Relaxed structures from a DFT study of the aqueous cleavage of the Si-O bond of Si(OSiH3)3-OH (a cluster model of SiO2) by F⁻ with NH4⁺; 3 further explicit waters, its parts already together

They can include metastable forms and fragments. Learned potentials proposed many of the starting structures.

The reactants' complex (1 F, 20 H, 1 N, 7 O and 4 Si atoms, singlet), relaxed in B3LYP-D4 in a continuum of water:
33
pbc="F F F"
Si -1.779 -1.826 3.547
O -1.35 -0.651 2.475
Si -0.385 -0.187 1.254
O -0.804 -0.944 -0.123
Si -2.12 -1.325 -1.048
O -0.662 1.416 1.033
Si -1.434 2.648 1.836
O 1.145 -0.496 1.643
F 2.963 -0.513 -0.066
N 1.702 -1.813 -1.988
O 3.087 1.913 -0.979
O 0.136 0.136 -3.263
O 0.425 2.205 -1.528
H -2.953 -1.338 4.305
H -0.655 -2.094 4.475
H -2.128 -3.068 2.817
H -3.148 -1.967 -0.194
H -2.686 -0.1 -1.659
H -1.678 -2.268 -2.097
H -1.153 3.891 1.087
H -0.913 2.751 3.219
H -2.892 2.388 1.869
H 1.889 -0.493 0.95
H 2.353 -2.266 -2.635
H 1.116 -1.115 -2.509
H 1.097 -2.528 -1.574
H 2.24 -1.316 -1.221
H 3.409 2.485 -0.267
H 3.086 0.991 -0.598
H 0.502 0.439 -4.107
H 0.214 0.916 -2.652
H -0.016 1.968 -0.69
H 1.391 2.161 -1.314

The products' complex (1 F, 20 H, 1 N, 7 O and 4 Si atoms, singlet), relaxed in B3LYP-D4 in a continuum of water:
33
pbc="F F F"
Si 1.596 1.585 0.508
O 0.578 0.296 0.454
Si -1.112 0.223 0.954
O -1.049 1.827 1.418
Si -2.089 2.89 2.117
O -0.808 -0.968 2.08
Si 0.565 -1.654 2.669
O -0.978 -2.915 -1.325
F -2.799 0.17 1.37
N 1.62 -1.723 -1.172
O 1.843 -0.186 -3.538
O -1.534 -0.238 -0.625
O -0.454 1.08 -2.784
H 1.841 2.074 1.887
H 1.138 2.717 -0.336
H 2.892 1.104 -0.042
H -2.569 2.401 3.433
H -1.338 4.152 2.324
H -3.256 3.17 1.244
H 0.158 -2.534 3.791
H 1.249 -2.485 1.648
H 1.516 -0.638 3.183
H -1.249 -2.009 -1.056
H -1.236 -3.482 -0.583
H 1.292 -0.99 -0.502
H 0.844 -2.403 -1.278
H 2.46 -2.187 -0.815
H -2.495 -0.276 -0.749
H 1.812 -1.267 -2.092
H -0.818 0.617 -1.992
H 1.665 -0.643 -4.374
H -0.291 1.989 -2.49
H 1.007 0.305 -3.327

An intermediate (1 F, 20 H, 1 N, 7 O and 4 Si atoms, singlet), relaxed in B3LYP-D4 in a continuum of water:
33
pbc="F F F"
Si 2.524 -2.09 -0.527
O 1.135 -1.302 -0.15
Si 0.869 0.416 0.179
O 2.471 0.749 -0.142
Si 3.411 2.096 -0.191
O -0.253 0.558 -1.045
Si -0.564 -0.294 -2.415
O 0.328 0.089 1.74
F 0.605 2.11 0.558
N -2.406 0.872 1.865
O -1.853 3.217 0.277
O -1.006 -2.857 0.547
O -3.247 -1.297 0.29
H 2.172 -3.527 -0.676
H 3.549 -1.978 0.542
H 3.117 -1.63 -1.808
H 3.514 2.742 1.141
H 2.9 3.083 -1.175
H 4.765 1.66 -0.614
H -1.474 0.537 -3.241
H 0.681 -0.545 -3.183
H -1.229 -1.589 -2.142
H -2.409 1.754 1.312
H -2.907 1.006 2.748
H -1.414 0.614 2.042
H -2.841 0.097 1.311
H 0.368 -0.853 1.962
H -0.927 2.887 0.258
H -2.161 3.144 -0.639
H -1.036 -3.623 -0.045
H -0.225 -2.33 0.245
H -2.461 -1.896 0.363
H -3.997 -1.82 0.611

An intermediate (1 F, 20 H, 1 N, 7 O and 4 Si atoms, singlet), relaxed in B3LYP-D4 in a continuum of water:
33
pbc="F F F"
Si 0.166 -0.812 -2.46
O -0.168 -0.649 -0.856
Si 0.749 -0.329 0.489
O 1.436 -1.597 1.307
Si 2.873 -2.393 1.195
O 0.868 1.232 1.032
Si 1.987 2.428 0.862
O -0.722 -0.535 1.558
F 2.183 -0.136 -0.481
N -1.716 -2.917 1.493
O -2.617 1.251 1.114
O -0.455 3.145 -2.215
O -2.65 1.618 -1.572
H 1.14 -1.905 -2.699
H 0.695 0.448 -3.038
H -1.109 -1.151 -3.135
H 4.016 -1.494 1.485
H 2.842 -3.472 2.212
H 3.053 -3.004 -0.144
H 2.13 2.849 -0.553
H 1.505 3.583 1.657
H 3.31 2.003 1.383
H -1.458 0.129 1.397
H -1.151 -1.515 1.537
H -1.389 -3.418 0.663
H -2.738 -2.929 1.466
H -1.432 -3.47 2.306
H -2.677 1.394 0.132
H -3.494 0.939 1.382
H -0.249 3.799 -1.529
H 0.354 2.615 -2.297
H -1.864 2.169 -1.806
H -3.414 2.126 -1.885
